Relaxed structures from a DFT study of gaseous GeH2(iBu); name: dihydrido(isobutyl)germanium

They can include metastable forms and fragments. An ion may have rearranged or come apart. Learned potentials proposed many of the starting structures.

The neutral form of GeH2(iBu) (4 C, 1 Ge and 11 H atoms, doublet), relaxed in ωB97X-D3(BJ):
16
pbc="F F F"
Ge 1.443 -0.135 -2.041
H 2.535 -1.102 -2.559
H 0.272 -0.098 -3.055
C -0.284 1.526 0.307
C -0.498 0.017 0.166
C -1.029 -0.582 1.473
C 0.785 -0.697 -0.279
H 0.039 1.983 -0.643
H 0.494 1.739 1.06
H -1.209 2.033 0.626
H -1.264 -0.145 -0.615
H -1.972 -0.101 1.78
H -0.299 -0.444 2.288
H -1.218 -1.663 1.371
H 0.619 -1.786 -0.344
H 1.587 -0.545 0.464

The cation of GeH2(iBu) (4 C, 1 Ge and 11 H atoms, charge +1, singlet), relaxed in ωB97X-D3(BJ):
16
pbc="F F F"
Ge 1.203 -0.067 -1.769
H 2.553 0.641 -1.793
H 0.383 0.011 -3.053
C -0.098 1.272 -0.013
C -0.571 -0.176 0.188
C -0.986 -0.446 1.632
C 0.572 -1.106 -0.29
H 0.143 1.526 -1.101
H 0.791 1.515 0.591
H -0.875 2.025 0.186
H -1.442 -0.342 -0.47
H -1.819 0.209 1.927
H -0.146 -0.269 2.323
H -1.316 -1.488 1.753
H 0.236 -2.113 -0.575
H 1.371 -1.192 0.463

The anion of GeH2(iBu) (4 C, 1 Ge and 11 H atoms, charge -1, singlet), relaxed in ωB97X-D3(BJ):
16
pbc="F F F"
Ge 2.256 0.532 1.507
H 2.943 -0.281 0.294
H 1.719 -0.808 2.236
C 0.2 -0.975 -1.033
C -0.432 -0.161 0.099
C -1.816 0.354 -0.331
C 0.485 0.975 0.574
H 1.175 -1.373 -0.717
H -0.45 -1.813 -1.344
H 0.373 -0.334 -1.918
H -0.579 -0.845 0.956
H -2.49 -0.469 -0.637
H -2.305 0.908 0.489
H -1.721 1.047 -1.188
H -0.075 1.601 1.295
H 0.716 1.642 -0.282

The neutral form of GeH(iBu) (4 C, 1 Ge and 10 H atoms, singlet), relaxed in ωB97X-D3(BJ):
15
pbc="F F F"
Ge -0.302 -1.007 2.142
H -0.85 -0.225 3.42
C -0.869 -0.61 -1.19
C 0.017 0.413 -0.474
C 1.494 0.014 -0.556
C -0.424 0.604 0.983
H -0.783 -1.605 -0.717
H -0.582 -0.722 -2.248
H -1.93 -0.313 -1.158
H -0.097 1.38 -1
H 1.828 -0.084 -1.601
H 2.138 0.761 -0.063
H 1.665 -0.959 -0.061
H -1.472 0.957 1.042
H 0.167 1.396 1.48

The cation of GeH(iBu) (4 C, 1 Ge and 10 H atoms, charge +1, doublet), relaxed in ωB97X-D3(BJ):
15
pbc="F F F"
Ge 0.788 -2.253 -0.119
H 2.331 -2.064 -0.16
C 0.054 -0.008 -1.345
C 0.182 0.305 0.153
C -0.69 1.499 0.558
C -0.198 -0.96 0.954
H 0.714 -0.865 -1.693
H -0.978 -0.272 -1.625
H 0.403 0.813 -1.989
H 1.235 0.553 0.37
H -0.588 1.711 1.632
H -0.384 2.398 0.003
H -1.752 1.301 0.342
H 0.16 -0.982 1.995
H -1.276 -1.176 0.923

The anion of GeH(iBu) (4 C, 1 Ge and 10 H atoms, charge -1, doublet), relaxed in ωB97X-D3(BJ):
15
pbc="F F F"
Ge 0.981 -2.722 -0.121
H 2.356 -1.902 -0.406
C -0.45 0.204 -1.385
C 0.193 0.252 0.004
C -0.384 1.423 0.816
C 0.059 -1.091 0.733
H -0.015 -0.617 -1.977
H -1.536 0.011 -1.3
H -0.315 1.153 -1.935
H 1.274 0.44 -0.138
H 0.099 1.494 1.806
H -0.251 2.393 0.301
H -1.467 1.278 0.987
H 0.47 -0.985 1.756
H -1.016 -1.332 0.858
